Relaxed surfaces of MnTaBaNaO6 (F-43m)

Miller indices refer to the conventional cell with roughly a = 7.8 Å. A slab's termination, or an adsorbate's site, needn't be the most stable one. Unless it was free, the lattice is the bulk crystal's, which may come from another functional.

A (100) slab (4 Ba, 4 Mn, 4 Na, 24 O and 4 Ta atoms, net moment 0.5 μB), relaxed in r2SCAN with the first 20 atoms held:
40
Lattice="5.5203 0 0 0 5.5203 0 0 0 29.4935" pbc="T T F"
O 0 0 11.802
Na 2.76 0 11.839
Ba 0 2.76 11.839
O 2.76 2.76 11.876
Ta 0 0 13.79
O 1.406 1.406 13.79
O 4.114 1.406 13.79
Mn 2.76 2.76 13.79
O 1.406 4.114 13.79
O 4.114 4.114 13.79
Ba 2.76 0 15.741
Na 0 2.76 15.741
O 2.76 2.76 15.704
O 0 0 15.778
Mn 0 0 17.692
O 1.354 1.354 17.692
O 4.166 1.354 17.692
Ta 2.76 2.76 17.692
O 1.354 4.166 17.692
O 4.166 4.166 17.692
Ba 2.76 0 7.836
O 2.76 2.76 7.897
O 0 0 8
Na 0 2.76 8.286
Mn 0 0 9.787
O 1.362 1.345 9.84
O 4.158 1.345 9.84
Ta 2.76 2.76 9.801
O 1.362 4.175 9.84
O 4.158 4.175 9.84
O 0 0 19.68
Ba 0 2.76 19.698
O 2.76 2.76 19.711
Na 2.76 0 19.908
Ta 0 0 21.54
Mn 2.76 2.76 21.559
O 1.396 1.396 21.695
O 4.124 1.396 21.695
O 1.396 4.125 21.695
O 4.124 4.125 21.695

A (110) slab (4 Ba, 4 Mn, 4 Na, 24 O and 4 Ta atoms), relaxed in r2SCAN:
40
Lattice="5.5203 0 0 0 7.8037 0 0 0 26.8927" pbc="T T F"
O 4.166 7.675 8.15
O 1.606 4.069 8.224
Ba 2.8 1.872 8.989
O 5.512 1.973 9.127
Na 2.882 5.86 9.239
Ta 0.248 3.918 9.422
O 5.423 5.858 9.398
Mn 5.31 7.749 9.375
O 1.557 7.776 10.442
O 3.947 3.879 10.549
O 4.338 0.152 10.846
O 1.268 3.791 10.95
Ta 2.671 0.023 12.021
O 2.778 1.991 12.05
Mn 2.857 3.885 12.043
O 2.778 5.831 12.024
Na 5.444 1.951 12.148
Ba 5.498 5.865 12.117
O 1.23 0.075 13.302
O 4.236 3.854 13.294
O 1.528 3.977 13.591
O 4.043 7.756 13.599
Na 2.834 5.852 14.747
Ba 2.78 1.963 14.777
O 5.5 5.893 14.843
O 5.501 1.929 14.869
Ta 0.087 3.925 14.872
Mn 5.422 7.786 14.85
O 1.49 7.693 15.943
O 3.941 4.054 16.047
O 4.331 7.782 16.344
O 1.201 3.875 16.451
Ta 2.51 0.017 17.471
O 2.855 1.956 17.495
Mn 2.968 3.847 17.518
Na 5.396 1.958 17.655
O 2.767 5.874 17.765
Ba 5.479 5.773 17.904
O 1.153 0.167 18.67
O 4.113 3.773 18.743

A (211) slab (8 Ba, 8 Mn, 8 Na, 48 O and 8 Ta atoms), relaxed in r2SCAN with the first 24 atoms held:
80
Lattice="5.5203 0 0 0 13.5201 0 0 0 28.5751" pbc="T T F"
O 1.406 5.608 12.709
O 4.114 5.608 12.709
O 1.354 12.411 12.679
O 4.166 12.411 12.679
O 0 1.101 13.461
Ba 2.76 1.122 13.491
Mn 2.76 4.502 13.491
O 0 7.904 13.521
Na 2.76 7.882 13.491
Ta 2.76 11.262 13.491
O 1.406 3.397 14.273
O 4.114 3.397 14.273
O 1.354 10.114 14.303
O 4.166 10.114 14.303
Ta 0 2.248 15.084
Ba 0 5.628 15.084
O 2.76 5.607 15.054
Mn 0 9.008 15.084
Na 0 12.388 15.084
O 2.76 12.41 15.114
O 1.406 1.1 15.896
O 4.114 1.1 15.896
O 1.354 7.903 15.866
O 4.166 7.903 15.866
O 0.004 12.057 7.4
O 5.487 5.463 7.758
Ba 5.512 0.963 8.361
Na 5.354 7.639 8.726
O 2.753 0.817 8.871
Mn 5.507 4.347 8.946
O 2.801 7.792 8.851
Ta 0.021 11.103 8.927
O 1.364 3.23 9.312
O 4.142 3.225 9.31
O 4.11 10.016 9.371
O 1.496 10.074 9.358
Ta 2.753 2.078 10.234
Ba 2.744 5.603 10.186
Mn 2.768 8.875 10.17
O 5.518 12.458 10.232
O 5.508 5.554 10.328
Na 2.764 12.386 10.525
O 1.384 7.882 11.069
O 4.117 7.875 11.099
O 1.312 1.108 11.156
O 4.199 1.105 11.154
Mn 5.518 0.034 11.944
O 2.76 3.414 11.902
Ta 5.518 6.761 11.927
O 2.762 10.201 11.872
Na 5.512 3.349 12.026
Ba 0.001 10.092 11.958
Na 2.758 3.468 16.389
O 5.491 10.068 16.643
Mn 2.756 13.475 16.619
O 0.011 3.339 16.702
Ta 2.767 6.747 16.662
Ba 2.746 10.164 16.658
O 1.419 12.416 17.403
O 4.133 12.471 17.413
O 1.38 5.618 17.491
O 4.128 5.574 17.479
Na 0.011 7.916 18.118
Ba 5.518 1.145 18.246
O 2.753 1.164 18.216
Mn 0.002 4.714 18.386
O 2.834 7.85 18.371
Ta 5.496 11.369 18.394
O 1.275 10.048 19.088
O 3.976 10.374 19.189
O 4.241 3.533 19.323
O 1.304 3.557 19.306
Ta 2.76 2.435 19.583
O 5.516 5.895 19.653
Mn 2.728 9.19 19.683
O 0.159 12.551 19.771
Ba 2.778 5.873 20.102
Na 2.573 12.694 20.158
O 2.785 8.254 21.027
O 2.736 1.44 21.063

A (311) slab (10 Ba, 10 Mn, 10 Na, 60 O and 10 Ta atoms, net moment 2 μB), relaxed in r2SCAN with the first 32 atoms held:
100
Lattice="9.5588 0 0 -3.1827 10.5695 0 0 0 27.6134" pbc="T T F"
Ta 3.185 0.962 12.052
Ta 1.594 6.246 12.052
Ba 9.557 0.001 12.641
O -0.782 2.648 12.608
Ba 7.966 5.286 12.641
O -2.373 7.932 12.608
O 3.997 2.675 12.652
O 3.217 5.267 12.652
O 2.406 7.96 12.652
O 1.626 10.552 12.652
Mn 4.779 4.325 13.229
Mn 3.188 9.61 13.229
O 7.153 0.69 13.807
Na 1.593 3.364 13.818
O 6.342 3.382 13.807
O 5.561 5.975 13.807
Na 0.001 8.649 13.818
O 4.75 8.667 13.807
O 2.373 0.717 13.851
O 0.782 6.002 13.851
Ta 7.965 2.403 14.406
Ta 6.373 7.688 14.406
O 0.029 1.424 15.006
Ba 4.778 1.442 14.995
O -0.782 4.116 15.006
O 3.997 4.089 14.961
O -1.562 6.709 15.006
Ba 3.187 6.727 14.995
O -2.373 9.401 15.006
O 2.406 9.374 14.961
Mn 1.591 0.482 15.583
Mn 0 5.766 15.583
Ba 8.417 2.543 7.814
Ba 6.757 7.802 7.838
O 7.652 5.207 8.019
O 6.066 10.465 8.013
O 6.602 0.568 8.617
O 5.824 3.18 8.614
O 4.983 5.702 8.721
Mn 3.484 6.817 8.739
O 4.122 8.574 8.721
Mn 5.252 1.588 9.025
O 0.827 3.139 9.197
O -0.784 8.401 9.195
Na 1.526 0.491 9.413
Na -0.049 5.723 9.427
Ta 6.558 4.883 9.548
Ta 4.982 10.13 9.545
O 3.865 1.164 10.097
O 2.258 6.45 10.15
Ba 3.164 3.888 10.222
Ba 1.613 9.084 10.22
O 8.779 1.287 10.285
O 8.027 3.784 10.287
O 7.174 6.568 10.301
O 6.428 9.071 10.295
Mn 0.04 2.898 10.839
Mn -1.528 8.185 10.831
O 5.557 4.521 11.344
O 3.947 9.87 11.345
O 1.61 1.937 11.435
O -0.769 9.836 11.428
O 0.807 4.547 11.458
O -0.006 7.238 11.45
Na 6.64 2.008 11.741
Na 4.997 7.275 11.654
Na 6.318 4.688 15.95
Na 4.665 10.173 15.952
O 7.191 2.175 16.147
O 2.308 2.114 16.176
O 1.51 4.851 16.194
O 0.723 7.394 16.16
O 5.563 7.441 16.233
O -0.073 10.123 16.217
Ta 1.585 9.125 16.945
Ta 3.167 3.813 16.951
O 0.582 0.203 17.306
O -1.015 5.488 17.334
O 5.582 0.233 17.433
O 4.699 2.743 17.449
Ba -0.015 2.912 17.405
O 4.008 5.562 17.416
O 3.164 7.999 17.417
Ba -1.543 8.198 17.436
Mn 4.73 7.179 17.783
Mn 6.278 1.883 17.965
Na 3.141 0.959 18.514
O 2.252 3.616 18.499
Na 1.507 6.22 18.502
O 0.718 8.8 18.502
O 5.368 8.756 18.58
O 6.975 3.494 18.688
O 6.186 6.402 18.683
O 7.827 1.098 18.768
Ta 7.561 5.195 18.989
Ta 5.997 10.437 18.967
O 1.373 0.119 19.827
O -0.287 5.553 19.883
O -1.414 5.377 20.828
O -2.914 10.48 20.794
